Relaxed crystal structures

Ag2TcI6 (R-3), relaxed in r2SCAN+rVV10:
{"group": "R-3", "cell": {"a": 7.279, "c": 19.429}, "sites": [["Ag", "6c", 0, 0, 0.3189], ["Tc", "3a", 0, 0, 0], ["I", "18f", 0.0175, 0.3137, 0.0829]]}

Na2TcCl6 (R-3), relaxed in r2SCAN+rVV10:
{"group": "R-3", "cell": {"a": 6.683, "c": 16.661}, "sites": [["Na", "6c", 0, 0, 0.3114], ["Tc", "3a", 0, 0, 0], ["Cl", "18f", 0.0373, 0.3063, 0.082]]}

Ag2TcI2Cl4 (I4/mmm), relaxed in r2SCAN+rVV10:
{"group": "I4/mmm", "cell": {"a": 4.894, "c": 19.963}, "sites": [["Tc", "2a", 0, 0, 0], ["Cl", "4c", 0, 0.5, 0], ["Cl", "4e", 0, 0, 0.1153], ["Ag", "4d", 0, 0.5, 0.25], ["I", "4e", 0, 0, 0.3254]]}

Au2TcI6 (C2/m), relaxed in r2SCAN+rVV10:
{"group": "C2/m", "cell": {"a": 7.144, "b": 13.761, "c": 7, "beta": 97.57}, "sites": [["Tc", "2a", 0, 0, 0], ["Au", "4g", 0, 0.3511, 0], ["I", "4i", 0.7902, 0, 0.2859], ["I", "8j", 0.2212, 0.1417, 0.2043]]}

TcCl4 (Cmmm), relaxed in r2SCAN+rVV10:
{"group": "Cmmm", "cell": {"a": 8.375, "b": 7.993, "c": 3.537}, "sites": [["Tc", "2a", 0, 0, 0], ["Cl", "4h", 0.195, 0, 0.5], ["Cl", "4i", 0, 0.287, 0]]}

Sc3TcPt2Sb3 (Imm2), relaxed in r2SCAN+rVV10:
{"group": "Imm2", "cell": {"a": 4.485, "b": 13.483, "c": 6.343}, "sites": [["Tc", "2a", 0, 0, 0], ["Pt", "4d", 0, 0.332, 0.002], ["Sb", "2b", 0, 0.5, 0.2654], ["Sb", "4d", 0, 0.1622, 0.2446], ["Sc", "2b", 0, 0.5, 0.7584], ["Sc", "4d", 0, 0.1675, 0.7485]]}

AgAuTcI6 (R3), relaxed in r2SCAN+rVV10:
{"group": "R3", "cell": {"a": 7.241, "c": 19.572}, "sites": [["Ag", "3a", 0, 0, 0.32], ["Au", "3a", 0, 0, 0.7622], ["Tc", "3a", 0, 0, 0.0127], ["I", "9b", 0.0314, 0.3196, 0.0988], ["I", "9b", 0.9719, 0.6805, 0.9341]]}

Ag2TcI6 (P-31m), relaxed in r2SCAN+rVV10:
{"group": "P-31m", "cell": {"a": 7.116, "c": 6.586}, "sites": [["Tc", "1a", 0, 0, 0], ["Ag", "2d", "1/3", "2/3", 0.5], ["I", "6k", 0.3192, 0, 0.2346]]}

Ag2TcI6 (R-3), relaxed in HSE06+D3:
{"group": "R-3", "cell": {"a": 7.206, "c": 18.859}, "sites": [["Ag", "6c", 0, 0, 0.3039], ["Tc", "3a", 0, 0, 0], ["I", "18f", 0.0296, 0.3193, 0.0844]]}
